Relaxed structures from a DFT study of these cases:
- Mo(CO)6 adsorbed on a full inhibitor layer of (dimethylamino)trimethylsilane (bound by SiMe3(NMe2) → SiC5H14N* + ½ H2; 2.0 per nm²), less one molecule per cell, on bare W(110)
- the reaction Mo(CO)6 → Mo(CO)6* (between the inhibitors) at a full inhibitor layer of (dimethylamino)trimethylsilane (bound by SiMe3(NMe2) → SiC5H14N* + ½ H2; 2.0 per nm²) on bare W(110)
- the reaction Mo(CO)6 → Mo(CO)5* + CO* at a full inhibitor layer of (dimethylamino)trimethylsilane (bound by SiMe3(NMe2) → SiC5H14N* + ½ H2; 2.0 per nm²), less one molecule per cell, on bare W(110)
- the reaction Mo(CO)6 → Mo(CO)5* + CO* at a full inhibitor layer of (dimethylamino)trimethylsilane (bound by SiMe3(NMe2) → SiC5H14N* + ½ H2; 2.0 per nm²) on bare W(110)
- Mo(CO)6 adsorbed on a full inhibitor layer of (dimethylamino)trimethylsilane (bound by SiMe3(NMe2) → SiC5H14N* + ½ H2; 2.0 per nm²) on bare W(110)

They can include metastable forms and reference structures, such as a clean host or a free molecule. Learned potentials proposed many of the starting structures, and made any amorphous part.

A slab (C16H28MoN2O6Si2W84), relaxed in r2SCAN+rVV10 with the first 42 atoms held:
139
Lattice="12.9382 0 0 -5.9863 11.47 0 0 0 27.5" pbc="T T F"
W 3.862 0.273 6
W 11.586 0.819 6
W 6.373 1.365 6
W 1.159 1.912 6
W 8.883 2.458 6
W 3.669 3.004 6
W -1.545 3.55 6
W 6.179 4.096 6
W 0.965 4.643 6
W 8.69 5.189 6
W 3.476 5.735 6
W -1.738 6.281 6
W 5.986 6.827 6
W 0.772 7.374 6
W 8.497 7.92 6
W 3.283 8.466 6
W -1.931 9.012 6
W 5.793 9.558 6
W 0.579 10.104 6
W -4.635 10.651 6
W 3.09 11.197 6
W 0 0 8.235
W 7.724 0.546 8.235
W 2.51 1.092 8.235
W 10.235 1.639 8.235
W 5.021 2.185 8.235
W -0.193 2.731 8.235
W 7.531 3.277 8.235
W 2.317 3.823 8.235
W 10.042 4.37 8.235
W 4.828 4.916 8.235
W -0.386 5.462 8.235
W 7.338 6.008 8.235
W 2.124 6.554 8.235
W -3.09 7.101 8.235
W 4.635 7.647 8.235
W -0.579 8.193 8.235
W 7.145 8.739 8.235
W 1.931 9.285 8.235
W -3.283 9.832 8.235
W 4.441 10.378 8.235
W -0.772 10.924 8.235
W 5.803 9.55 10.446
W 3.864 0.263 10.474
W 11.585 0.814 10.477
W 6.368 1.379 10.455
W 1.165 1.914 10.471
W 8.884 2.459 10.489
W 3.672 3.002 10.465
W -1.539 3.55 10.467
W 6.185 4.113 10.479
W 0.959 4.644 10.47
W 8.686 5.184 10.486
W 3.47 5.728 10.47
W -1.746 6.267 10.471
W 5.981 6.827 10.467
W 0.774 7.386 10.485
W 8.493 7.913 10.482
W 3.279 8.468 10.48
W -1.934 9.012 10.469
W 0.585 10.109 10.487
W -4.632 10.654 10.472
W 3.076 11.185 10.475
W 0.017 0.022 12.623
W 2.513 1.12 12.622
W 10.27 1.634 12.63
W 5.049 2.176 12.616
W -0.199 2.726 12.637
W 2.311 3.817 12.64
W 4.8 4.911 12.617
W -0.399 5.44 12.631
W 2.118 6.532 12.628
W -3.101 7.075 12.612
W 4.59 7.661 12.604
W -0.592 8.178 12.616
W 7.115 8.767 12.597
W 4.435 10.352 12.627
W -0.746 10.929 12.607
W 7.767 0.512 12.664
W 7.552 3.252 12.661
W 10.001 4.372 12.735
W 7.304 6.058 12.74
W -3.282 9.824 12.693
W 1.88 9.226 12.807
C 9.386 0.267 14.322
H 4.158 10.869 14.535
C 8.936 3.782 14.645
H 7.899 3.3 14.708
H 9.953 1.094 14.821
O -3.262 9.983 14.961
H 5.077 5.786 15.131
N 7.175 6.076 15.123
H 9.534 3.038 15.187
H -2.751 7.239 15.155
N 1.87 9.337 15.188
H 6.156 7.917 15.311
H 7.921 8.055 15.298
H -0.249 9.519 15.332
H 5.779 0.395 15.418
H 6.014 4.3 15.375
H 2.676 7.403 15.449
H 0.38 7.872 15.491
H 3.878 8.698 15.468
C 5.97 5.362 15.617
Si 2.198 11.08 15.63
Si 8.678 5.261 15.743
C 7.086 7.454 15.66
C 2.875 8.422 15.794
C 0.558 8.919 15.754
C -2.896 6.518 15.97
C -3.421 10.463 16.001
C 6.626 0.534 16.092
H 6.849 1.605 16.088
H -1.944 5.989 16.075
O -0.552 1.062 16.576
O 3.849 2.542 16.729
H 5.858 5.484 16.701
H 7.084 7.447 16.759
H 0.559 9.014 16.849
H -3.078 7.085 16.89
H 2.817 8.451 16.888
C 0.45 0.682 16.965
C 3.26 1.62 17.049
H 6.343 0.252 17.111
H 4.18 10.644 17.124
C 3.191 11.096 17.227
H 9.324 0.67 17.522
H 7.599 3.835 17.516
C 8.333 4.643 17.487
Mo -3.761 11.434 17.75
H 9.267 4.253 17.903
H 2.666 10.599 18.046
H 7.992 5.436 18.158
C -4.751 9.814 18.51
C -2.024 10.695 18.542
O 7.648 8.903 18.944
O -1.059 10.266 18.98
C 1.84 1.018 19.476
O 1.62 1.608 20.429

A slab (C16H28MoN2O6Si2W84), relaxed in r2SCAN+rVV10 with the first 42 atoms held:
139
Lattice="12.9382 0 0 -5.9863 11.47 0 0 0 27.5" pbc="T T F"
W 3.862 0.273 6
W 11.586 0.819 6
W 6.373 1.365 6
W 1.159 1.912 6
W 8.883 2.458 6
W 3.669 3.004 6
W -1.545 3.55 6
W 6.179 4.096 6
W 0.965 4.643 6
W 8.69 5.189 6
W 3.476 5.735 6
W -1.738 6.281 6
W 5.986 6.827 6
W 0.772 7.374 6
W 8.497 7.92 6
W 3.283 8.466 6
W -1.931 9.012 6
W 5.793 9.558 6
W 0.579 10.104 6
W -4.635 10.651 6
W 3.09 11.197 6
W 0 0 8.235
W 7.724 0.546 8.235
W 2.51 1.092 8.235
W 10.235 1.639 8.235
W 5.021 2.185 8.235
W -0.193 2.731 8.235
W 7.531 3.277 8.235
W 2.317 3.823 8.235
W 10.042 4.37 8.235
W 4.828 4.916 8.235
W -0.386 5.462 8.235
W 7.338 6.008 8.235
W 2.124 6.554 8.235
W -3.09 7.101 8.235
W 4.635 7.647 8.235
W -0.579 8.193 8.235
W 7.145 8.739 8.235
W 1.931 9.285 8.235
W -3.283 9.832 8.235
W 4.441 10.378 8.235
W -0.772 10.924 8.235
W 3.683 2.981 10.441
W 3.875 0.268 10.48
W 11.574 0.831 10.464
W 6.383 1.375 10.451
W 1.147 1.91 10.486
W 8.883 2.46 10.485
W -1.54 3.568 10.462
W 6.176 4.098 10.489
W 0.948 4.638 10.467
W 8.681 5.189 10.476
W 3.463 5.721 10.475
W -1.763 6.274 10.455
W 5.983 6.831 10.458
W 0.773 7.374 10.494
W 8.494 7.924 10.492
W 3.277 8.468 10.472
W -1.924 9.008 10.452
W 5.81 9.565 10.464
W 0.587 10.111 10.482
W -4.619 10.67 10.488
W 3.079 11.18 10.481
W 10.276 1.627 12.616
W 7.571 3.244 12.638
W 4.82 4.95 12.599
W 2.16 6.582 12.629
W -3.105 7.075 12.613
W 4.59 7.669 12.602
W -0.59 8.207 12.593
W 7.087 8.728 12.604
W 4.425 10.353 12.623
W -0.731 10.911 12.588
W 7.772 0.503 12.656
W 2.554 1.118 12.669
W 5.047 2.197 12.731
W -0.234 2.708 12.684
W 2.311 3.88 12.675
W 10.007 4.366 12.699
W -0.444 5.447 12.702
W 7.311 6.066 12.738
W -3.248 9.809 12.718
W 1.879 9.22 12.821
W -5.922 11.466 12.789
C 0.973 4.438 14.101
C -4.838 10.452 14.103
C 9.371 0.255 14.322
C 3.43 2.054 14.344
H 4.148 10.862 14.528
C 8.935 3.773 14.6
H 7.889 3.32 14.68
O 0.246 5.349 14.701
H 9.919 1.074 14.845
O 4.578 2.285 14.835
O -3.96 9.882 14.812
H -2.865 7.347 14.914
Mo 1.328 2.232 14.973
H 9.519 3.027 15.146
H 5.07 5.632 15.068
N 7.156 6.024 15.087
N 1.902 9.287 15.172
H 6.076 4.187 15.324
H 6.081 7.834 15.285
H -0.227 9.422 15.309
H 2.732 7.356 15.428
H 0.444 7.777 15.436
H 7.844 8.022 15.372
H 5.777 0.256 15.454
H 3.918 8.669 15.452
C 5.983 5.245 15.558
C -0.495 2.576 15.74
Si 8.711 5.278 15.671
C -2.904 6.596 15.728
C 7.009 7.386 15.658
C 0.591 8.825 15.715
Si 2.213 11.028 15.651
H -1.919 6.124 15.772
C 2.917 8.378 15.772
C 6.625 0.423 16.117
H 6.795 1.503 16.12
C 1.381 0.764 16.348
O 11.471 2.782 16.334
C 2.193 3.458 16.268
H 5.843 5.364 16.639
H -3.043 7.197 16.634
H 6.957 7.343 16.754
H 0.58 8.894 16.81
H 2.858 8.399 16.866
O 2.743 4.198 16.956
H 6.344 0.127 17.133
H 4.258 10.633 17.071
O 1.366 0.007 17.213
C 3.259 11.052 17.207
C 8.482 4.718 17.445
H 9.371 0.629 17.503
H 7.759 3.905 17.536
H 9.444 4.344 17.807
H 2.778 10.537 18.042
H 8.174 5.527 18.112

A slab (C16H28MoN2O6Si2W84), relaxed in r2SCAN+rVV10 with the first 42 atoms held:
139
Lattice="12.9382 0 0 -5.9863 11.47 0 0 0 27.5" pbc="T T F"
W 3.862 0.273 6
W 11.586 0.819 6
W 6.373 1.365 6
W 1.159 1.912 6
W 8.883 2.458 6
W 3.669 3.004 6
W -1.545 3.55 6
W 6.179 4.096 6
W 0.965 4.643 6
W 8.69 5.189 6
W 3.476 5.735 6
W -1.738 6.281 6
W 5.986 6.827 6
W 0.772 7.374 6
W 8.497 7.92 6
W 3.283 8.466 6
W -1.931 9.012 6
W 5.793 9.558 6
W 0.579 10.104 6
W -4.635 10.651 6
W 3.09 11.197 6
W 0 0 8.235
W 7.724 0.546 8.235
W 2.51 1.092 8.235
W 10.235 1.639 8.235
W 5.021 2.185 8.235
W -0.193 2.731 8.235
W 7.531 3.277 8.235
W 2.317 3.823 8.235
W 10.042 4.37 8.235
W 4.828 4.916 8.235
W -0.386 5.462 8.235
W 7.338 6.008 8.235
W 2.124 6.554 8.235
W -3.09 7.101 8.235
W 4.635 7.647 8.235
W -0.579 8.193 8.235
W 7.145 8.739 8.235
W 1.931 9.285 8.235
W -3.283 9.832 8.235
W 4.441 10.378 8.235
W -0.772 10.924 8.235
W 5.804 9.55 10.449
W 3.866 0.271 10.472
W 11.582 0.815 10.473
W 6.367 1.378 10.459
W 1.163 1.913 10.472
W 8.884 2.459 10.487
W 3.67 3.002 10.468
W -1.539 3.551 10.466
W 6.185 4.113 10.477
W 0.96 4.643 10.471
W 8.687 5.183 10.488
W 3.471 5.729 10.468
W -1.745 6.269 10.473
W 5.981 6.828 10.47
W 0.777 7.385 10.484
W 8.489 7.907 10.478
W 3.28 8.468 10.48
W -1.933 9.015 10.467
W 0.584 10.108 10.487
W -4.632 10.657 10.471
W 3.074 11.183 10.474
W 0.028 0.015 12.626
W 2.517 1.099 12.644
W 10.266 1.633 12.621
W 5.05 2.176 12.615
W -0.198 2.724 12.635
W 2.314 3.811 12.636
W 4.804 4.911 12.614
W -0.399 5.442 12.632
W 2.118 6.534 12.624
W -3.1 7.088 12.619
W 4.595 7.661 12.606
W -0.599 8.184 12.618
W 7.129 8.767 12.607
W -3.281 9.832 12.631
W 4.434 10.353 12.625
W -0.76 10.925 12.622
W 7.757 0.508 12.663
W 7.553 3.254 12.662
W 10.003 4.373 12.73
W 7.31 6.058 12.745
W 1.879 9.225 12.81
C 9.374 0.273 14.317
H 4.144 10.878 14.535
C 8.944 3.768 14.637
H 7.907 3.286 14.706
H 9.932 1.102 14.817
H 5.105 5.814 15.146
N 7.207 6.081 15.13
H 9.545 3.023 15.173
H -2.715 7.22 15.179
N 1.885 9.334 15.19
H 6.216 7.937 15.327
H 7.985 8.051 15.313
H -0.239 9.47 15.346
H 5.747 0.358 15.413
H 6.028 4.319 15.369
H 2.733 7.418 15.45
H 0.428 7.839 15.51
H 3.909 8.738 15.461
C 5.996 5.378 15.623
Si 2.182 11.084 15.624
Si 8.701 5.243 15.742
C 7.14 7.461 15.671
C 2.912 8.442 15.792
C 0.584 8.891 15.765
H -1.904 5.92 16.03
C -2.848 6.47 15.97
O -3.089 9.933 15.998
C 6.589 0.505 16.09
H 6.794 1.58 16.103
O -0.789 1.65 16.212
O 3.745 3.174 16.327
C -3.455 10.869 16.542
C 0.22 1.393 16.679
H 5.892 5.49 16.709
C 3.076 2.361 16.765
H 7.139 7.451 16.771
H -2.995 7.012 16.91
H 2.859 8.472 16.886
H 0.589 8.994 16.859
H 6.305 0.203 17.105
H 4.186 10.711 17.107
C 3.185 11.135 17.215
H 9.289 0.715 17.501
H 7.611 3.803 17.497
C 8.351 4.606 17.479
Mo 1.93 0.95 17.756
H 9.284 4.203 17.886
H 2.685 10.63 18.046
H 8.018 5.391 18.164
C -5.158 11.051 18.797
C 3.558 0.541 18.919
C 1.373 2.4 19.09
O 7.165 10.278 19.373
O 4.465 0.313 19.577
O 1.067 3.192 19.854

A slab (C16H28MoN2O6Si2W84), relaxed in r2SCAN+rVV10 with the first 42 atoms held:
139
Lattice="12.9382 0 0 -5.9863 11.47 0 0 0 27.5" pbc="T T F"
W 3.862 0.273 6
W 11.586 0.819 6
W 6.373 1.365 6
W 1.159 1.912 6
W 8.883 2.458 6
W 3.669 3.004 6
W -1.545 3.55 6
W 6.179 4.096 6
W 0.965 4.643 6
W 8.69 5.189 6
W 3.476 5.735 6
W -1.738 6.281 6
W 5.986 6.827 6
W 0.772 7.374 6
W 8.497 7.92 6
W 3.283 8.466 6
W -1.931 9.012 6
W 5.793 9.558 6
W 0.579 10.104 6
W -4.635 10.651 6
W 3.09 11.197 6
W 0 0 8.235
W 7.724 0.546 8.235
W 2.51 1.092 8.235
W 10.235 1.639 8.235
W 5.021 2.185 8.235
W -0.193 2.731 8.235
W 7.531 3.277 8.235
W 2.317 3.823 8.235
W 10.042 4.37 8.235
W 4.828 4.916 8.235
W -0.386 5.462 8.235
W 7.338 6.008 8.235
W 2.124 6.554 8.235
W -3.09 7.101 8.235
W 4.635 7.647 8.235
W -0.579 8.193 8.235
W 7.145 8.739 8.235
W 1.931 9.285 8.235
W -3.283 9.832 8.235
W 4.441 10.378 8.235
W -0.772 10.924 8.235
W 6.372 1.383 10.444
W 3.679 2.985 10.446
W 3.867 0.247 10.457
W 11.576 0.831 10.478
W 1.152 1.918 10.491
W 8.884 2.462 10.484
W -1.537 3.562 10.467
W 6.186 4.123 10.476
W 0.952 4.63 10.484
W 8.684 5.189 10.483
W 3.463 5.717 10.481
W -1.758 6.269 10.465
W 5.979 6.831 10.46
W 0.773 7.371 10.496
W 8.497 7.921 10.502
W 3.274 8.463 10.47
W -1.929 8.999 10.468
W 5.814 9.564 10.458
W 0.585 10.106 10.479
W -4.61 10.661 10.468
W 3.076 11.178 10.478
W 7.75 0.527 12.645
W 10.247 1.644 12.617
W 5.066 2.2 12.583
W 4.815 4.919 12.615
W 2.157 6.579 12.629
W -3.106 7.072 12.641
W 4.597 7.664 12.596
W -0.602 8.209 12.596
W 7.109 8.736 12.6
W 4.384 10.346 12.621
W -0.726 10.934 12.575
W 2.592 1.09 12.654
W -0.224 2.692 12.717
W 7.555 3.257 12.652
W 2.3 3.843 12.75
W 10.008 4.364 12.706
W -0.43 5.438 12.692
W 7.304 6.053 12.745
W 6.938 11.464 12.735
W 1.874 9.223 12.817
W -3.274 9.832 12.76
C 1.195 4.791 14.102
C 9.284 0.285 14.31
C 6.342 10.604 14.422
C -3.783 11.414 14.382
H 3.952 10.838 14.537
C 8.958 3.788 14.614
H 7.901 3.367 14.703
H 9.882 1.078 14.827
O 0.408 5.478 14.804
H -2.818 7.417 14.824
O -3.514 10.255 14.844
Mo 1.336 1.817 14.969
H 5.116 5.668 15.145
N 7.2 6.055 15.086
H 9.533 3.042 15.17
H 7.821 8.096 15.221
N 1.832 9.349 15.167
H -0.305 9.382 15.249
H 5.565 0.25 15.283
H 6.07 7.816 15.327
H 6.122 4.229 15.397
H 2.768 7.476 15.47
H 0.444 7.778 15.458
H 3.876 8.856 15.537
O 6.052 10.218 15.502
C 6.04 5.292 15.616
Si 8.767 5.328 15.647
C -2.868 6.669 15.649
C 7.049 7.432 15.617
Si 2.04 11.116 15.604
C -0.318 2.705 15.664
H -1.876 6.219 15.729
C 0.532 8.841 15.696
C 2.881 8.508 15.813
H 6.527 1.551 15.947
C 6.386 0.466 15.97
C 2.607 2.955 15.989
O -1.253 3.118 16.214
H -3.035 7.3 16.53
C 1.077 0.691 16.587
O 3.384 3.599 16.551
H 5.942 5.435 16.698
H 7.108 7.443 16.714
H 0.489 8.953 16.788
H 2.777 8.535 16.902
H 6.079 0.189 16.984
H 4.001 10.857 17.15
C 2.982 11.24 17.218
C 8.597 4.813 17.441
O 0.965 0.036 17.525
H 9.034 0.831 17.485
H 7.882 3.998 17.574
H 9.572 4.452 17.781
H 2.467 10.735 18.038
H 8.305 5.636 18.097
